Relaxed point defects in NaCuSnTe2 (Pnma)

Each is one defect in a periodic cell, named by the atoms that it adds and removes. Nearby atoms may have rearranged, and its site needn't be the most stable one. Unless it was free, the lattice is the bulk crystal's, which may come from another functional.

One interstitial H atom (Cu16HNa16Sn16Te32, charge +1), loosely relaxed in r2SCAN+rVV10:
81
Lattice="0 8.6499 -7.5133 0 -8.6499 -7.5133 -16.7412 0 0" pbc="T T T"
Te -13.602 1.074 -13.563
Te -8.906 -1.068 -13.229
Te -0.547 -1.088 -13.104
Te -5.229 1.095 -12.689
Na -10.942 -3.255 -12.015
Cu -7.924 -3.262 -11.998
Na -10.962 1.077 -12.014
Cu -7.946 1.072 -11.906
Sn -14.656 -1.086 -11.747
Sn -14.65 3.238 -11.744
Sn -2.105 -3.256 -10.798
Sn -2.102 1.079 -10.807
Cu -8.933 -1.153 -10.632
Cu -8.888 3.321 -10.568
Na -5.811 -1.107 -10.529
Na -5.828 3.266 -10.476
Te -11.546 -5.388 -9.81
Te -11.563 -1.088 -9.795
Te -11.518 3.24 -9.789
Te -16.208 -3.258 -9.453
Te -16.201 1.074 -9.461
Te -16.205 5.413 -9.458
Te -7.875 -3.214 -9.364
Te -7.905 0.987 -9.299
H -8.149 2.907 -9.25
Te -7.882 5.494 -9.331
Te -3.165 -5.411 -8.962
Te -3.152 -1.084 -8.984
Te -3.14 3.246 -8.986
Na -14.207 3.247 -8.257
Na -14.203 -5.416 -8.243
Cu -0.48 -5.413 -8.213
Na -14.229 -1.104 -8.237
Cu -0.482 -1.085 -8.227
Cu -0.473 3.242 -8.227
Na -14.213 7.578 -8.239
Cu -0.482 7.569 -8.218
Sn -10.538 -7.557 -7.985
Sn -10.539 -3.242 -7.977
Sn -10.569 5.43 -7.952
Sn -10.662 1.05 -7.915
Sn -6.212 -5.402 -7.006
Sn -6.21 -1.095 -6.989
Sn -6.209 3.26 -6.994
Sn -6.221 7.601 -7.018
Cu -16.281 -7.572 -6.824
Na -2.554 -7.576 -6.771
Cu -16.276 -3.249 -6.826
Na -2.544 -3.24 -6.781
Cu -16.272 1.079 -6.84
Na -2.542 1.082 -6.784
Cu -16.274 5.406 -6.833
Na -2.543 5.402 -6.785
Te -13.593 -3.251 -6.056
Te -13.568 1.076 -6.076
Te -13.589 5.406 -6.066
Te -8.904 -1.066 -5.712
Te -8.912 3.243 -5.729
Te -8.888 -5.401 -5.649
Te -0.541 -5.407 -5.588
Te -0.532 -1.077 -5.6
Te -0.524 3.239 -5.602
Te -5.204 -3.242 -5.176
Te -5.207 1.098 -5.204
Te -5.216 5.414 -5.218
Na -10.947 -3.216 -4.492
Na -10.928 1.102 -4.461
Cu -7.912 1.101 -4.473
Cu -7.911 -3.206 -4.436
Sn -14.642 -1.089 -4.237
Sn -14.634 3.244 -4.238
Sn -2.105 -3.236 -3.291
Sn -2.109 1.086 -3.279
Cu -8.883 -1.024 -3.093
Cu -8.855 3.263 -3.1
Na -5.825 -1.036 -2.997
Na -5.829 3.26 -2.999
Te -11.551 -1.067 -2.283
Te -16.21 1.081 -1.937
Te -7.878 1.109 -1.844
Te -3.161 -1.078 -1.462

One interstitial H atom (Cu16HNa16Sn16Te32, charge -1), loosely relaxed in r2SCAN+rVV10:
81
Lattice="0 8.6499 -7.5133 0 -8.6499 -7.5133 -16.7412 0 0" pbc="T T T"
Te -13.547 1.083 -13.598
Te -8.984 -1.085 -13.186
Te -0.505 -1.021 -13.164
Te -5.266 0.923 -12.537
Na -10.959 -3.254 -11.957
Na -10.917 1.173 -11.952
Cu -7.948 -3.243 -11.949
Cu -7.946 1.064 -11.938
Sn -14.572 3.24 -11.764
Sn -14.611 -1.045 -11.74
Sn -2.022 -3.142 -10.98
Sn -2.174 1.067 -10.817
Cu -8.851 -1.111 -10.554
Cu -8.91 3.244 -10.597
Na -5.935 3.244 -10.536
Na -5.848 -1.175 -10.394
Te -11.554 -5.405 -9.785
Te -11.547 -1.085 -9.79
Te -11.594 3.244 -9.711
Te -16.152 -3.232 -9.524
Te -16.229 1.091 -9.469
Te -16.229 5.39 -9.47
Te -2.953 -5.407 -9.308
Te -7.866 -3.267 -9.33
Te -7.906 1.074 -9.308
Te -7.902 5.41 -9.308
Te -3.123 -1.126 -8.993
Te -3.206 3.241 -9.006
Cu -0.436 -5.408 -8.268
Cu -0.47 -1.099 -8.267
Cu -0.468 7.583 -8.269
Na -14.194 -5.406 -8.241
Na -14.197 -1.066 -8.244
Na -14.252 3.238 -8.198
Cu -0.526 3.24 -8.24
Na -14.196 7.551 -8.246
Sn -10.469 -7.53 -7.92
Sn -10.474 -3.279 -7.919
Sn -10.538 1.067 -7.938
Sn -10.534 5.423 -7.938
Sn -6.34 -1.076 -6.98
Sn -6.299 3.241 -7.03
Sn -6.34 7.562 -6.979
Cu -16.252 -7.551 -6.903
Cu -16.253 -3.266 -6.9
Na -2.597 -7.458 -6.792
Sn -5.377 -5.408 -6.824
Na -2.597 -3.361 -6.794
Cu -16.288 1.052 -6.85
Na -2.596 1.05 -6.82
Cu -16.288 5.431 -6.85
Na -2.594 5.431 -6.822
H -3.586 -5.409 -6.355
Te -13.551 -3.248 -6.079
Te -13.615 1.068 -6.031
Te -13.617 5.417 -6.034
Te -8.831 -5.406 -5.692
Te -8.986 -1.077 -5.671
Te -8.946 3.244 -5.689
Te -0.475 -5.409 -5.641
Te -0.504 -1.145 -5.649
Te -0.553 3.242 -5.619
Te -5.258 1.096 -5.201
Te -5.257 5.388 -5.205
Te -5.272 -3.088 -5.029
Na -10.918 -3.337 -4.437
Cu -7.947 -3.228 -4.424
Na -10.958 1.093 -4.444
Cu -7.948 1.08 -4.436
Sn -14.611 -1.122 -4.224
Sn -14.642 3.245 -4.213
Sn -2.025 0.975 -3.469
Sn -2.176 -3.234 -3.307
Cu -8.867 3.244 -3.068
Cu -8.849 -1.052 -3.039
Na -5.846 -0.995 -2.874
Na -5.83 3.245 -2.895
Te -11.544 -1.073 -2.277
Te -16.15 1.067 -2.013
Te -7.864 1.107 -1.817
Te -3.119 -1.041 -1.48

One interstitial H atom (Cu16HNa16Sn16Te32, atomic moments summing to 0.7 μB), loosely relaxed in r2SCAN+rVV10:
81
Lattice="0 8.6499 -7.5133 0 -8.6499 -7.5133 -16.7412 0 0" pbc="T T T"
Te -13.631 1.084 -13.571
Te -8.876 -1.157 -13.256
Te -0.553 -1.075 -13.098
Te -5.148 1.057 -12.718
Na -10.911 0.992 -12.088
Na -10.915 -3.269 -12.039
Cu -7.822 0.915 -11.995
Cu -7.848 -3.256 -11.922
Sn -14.664 3.243 -11.757
Sn -14.657 -1.076 -11.733
Sn -2.099 -3.242 -10.833
Sn -2.106 1.104 -10.82
Cu -8.817 -1.152 -10.633
Na -5.759 -1.155 -10.583
Na -5.912 3.244 -10.573
Te -11.882 3.243 -10.122
Cu -9.033 3.253 -10.075
Te -11.508 -5.409 -9.81
Te -11.472 -1.106 -9.819
Te -16.213 -3.235 -9.456
Te -7.766 0.943 -9.36
Te -16.207 1.091 -9.44
Te -16.21 5.389 -9.434
Te -7.803 -3.248 -9.297
Te -7.758 5.549 -9.343
Te -3.176 -5.404 -9.013
Te -3.141 -1.077 -9
Te -3.2 3.244 -9
H -9.474 3.244 -8.507
Na -14.197 -5.408 -8.267
Cu -0.498 -5.405 -8.259
Na -14.156 -1.071 -8.272
Na -14.163 7.561 -8.269
Cu -0.463 -1.079 -8.209
Na -14.243 3.235 -8.161
Cu -0.511 3.239 -8.214
Cu -0.463 7.566 -8.21
Sn -10.443 1.337 -8.148
Sn -10.459 5.161 -8.145
Sn -10.488 -7.588 -7.998
Sn -10.489 -3.227 -8.002
Sn -6.205 -1.075 -7.062
Sn -6.248 3.239 -7.068
Sn -6.199 7.567 -7.059
Sn -6.3 -5.41 -6.917
Cu -16.274 -7.562 -6.835
Na -2.547 -7.566 -6.84
Cu -16.277 -3.248 -6.831
Na -2.552 -3.247 -6.831
Cu -16.264 1.065 -6.811
Na -2.536 1.09 -6.825
Cu -16.262 5.42 -6.806
Na -2.529 5.401 -6.826
Te -13.633 -3.248 -6.062
Te -13.604 1.064 -6.027
Te -13.599 5.421 -6.035
Te -8.875 -1.013 -5.731
Te -0.595 -5.405 -5.638
Te -0.559 -1.085 -5.584
Te -8.836 3.24 -5.592
Te -0.536 3.244 -5.588
Te -8.845 -5.409 -5.345
Te -5.187 5.37 -5.255
Te -5.158 -3.222 -5.203
Te -5.184 1.111 -5.249
Na -10.918 -3.157 -4.579
Cu -7.837 -3.095 -4.453
Na -10.916 1.104 -4.537
Cu -7.851 1.091 -4.402
Sn -14.666 -1.093 -4.216
Sn -14.639 3.247 -4.217
Sn -2.102 -3.267 -3.307
Sn -2.105 1.083 -3.322
Cu -8.818 -1.011 -3.108
Na -5.765 -1.015 -3.065
Cu -8.807 3.239 -2.977
Na -5.822 3.243 -3.026
Te -11.478 -1.053 -2.305
Te -16.214 1.073 -1.947
Te -7.798 1.083 -1.775
Te -3.138 -1.084 -1.49
